Relaxed crystal structures

ThNi5H6 (P3m1), relaxed in r2SCAN:
{"group": "P3m1", "cell": {"a": 5.187, "c": 4.289}, "sites": [["Th", "1a", 0, 0, 0], ["Ni", "1b", "1/3", "2/3", 0.0355], ["Ni", "1c", "2/3", "1/3", 0.0413], ["Ni", "3d", 0.4944, 0.5056, 0.5054], ["H", "3d", 0.5004, 0.4996, 0.8887], ["H", "3d", 0.8554, 0.1446, 0.4861]]}

Th2Co12Ni5 (R-3m), relaxed in r2SCAN:
{"group": "R-3m", "cell": {"a": 8.346, "c": 12.316}, "sites": [["Th", "6c", 0, 0, 0.3274], ["Ni", "6c", 0, 0, 0.098], ["Ni", "9d", 0.5, 0, 0.5], ["Co", "18f", 0.2817, 0, 0], ["Co", "18h", 0.4954, 0.5046, 0.1661]]}

Th2Co11Ni6 (R-3m), relaxed in r2SCAN:
{"group": "R-3m", "cell": {"a": 8.38, "c": 11.979}, "sites": [["Th", "6c", 0, 0, 0.3451], ["Co", "6c", 0, 0, 0.0988], ["Co", "9d", 0.5, 0, 0.5], ["Co", "18f", 0.281, 0, 0], ["Ni", "18h", 0.502, 0.498, 0.1488]]}

Th2Fe2Co9Ni6 (R-3m), relaxed in r2SCAN:
{"group": "R-3m", "cell": {"a": 8.394, "c": 12.043}, "sites": [["Th", "6c", 0, 0, 0.3488], ["Fe", "6c", 0, 0, 0.0976], ["Co", "9d", 0.5, 0, 0.5], ["Co", "18f", 0.2823, 0, 0], ["Ni", "18h", 0.5025, 0.4975, 0.149]]}

ThFeNi4 (F-43m), relaxed in r2SCAN:
{"group": "F-43m", "cell": {"a": 6.957}, "sites": [["Th", "4a", 0, 0, 0], ["Fe", "4c", 0.25, 0.25, 0.25], ["Ni", "16e", 0.6229, 0.6229, 0.6229]]}

Th2Co9Ni8 (R-3m), relaxed in r2SCAN:
{"group": "R-3m", "cell": {"a": 8.391, "c": 11.912}, "sites": [["Th", "6c", 0, 0, 0.3426], ["Ni", "6c", 0, 0, 0.1023], ["Co", "9d", 0.5, 0, 0.5], ["Co", "18f", 0.2784, 0, 0], ["Ni", "18h", 0.5019, 0.4981, 0.1491]]}

Th2Co9Ni8 (C2/m), relaxed in r2SCAN:
{"group": "C2/m", "cell": {"a": 9.425, "b": 8.357, "c": 6.225, "beta": 98.25}, "sites": [["Th", "4i", 0.3473, 0, 0.659], ["Co", "4i", 0.098, 0, 0.9028], ["Co", "2c", 0, 0, 0.5], ["Co", "4e", 0.25, 0.25, 0], ["Ni", "4g", 0, 0.2842, 0], ["Co", "8j", 0.1442, 0.1403, 0.2875], ["Ni", "4i", 0.6523, 0, 0.8538], ["Ni", "8j", 0.4008, 0.254, 0.3451]]}

Th2Co9Ni8 (R-3m), relaxed in r2SCAN:
{"group": "R-3m", "cell": {"a": 8.254, "c": 12.393}, "sites": [["Th", "6c", 0, 0, 0.3399], ["Ni", "6c", 0, 0, 0.0983], ["Co", "9d", 0.5, 0, 0.5], ["Ni", "18f", 0.2889, 0, 0], ["Co", "18h", 0.501, 0.499, 0.1597]]}
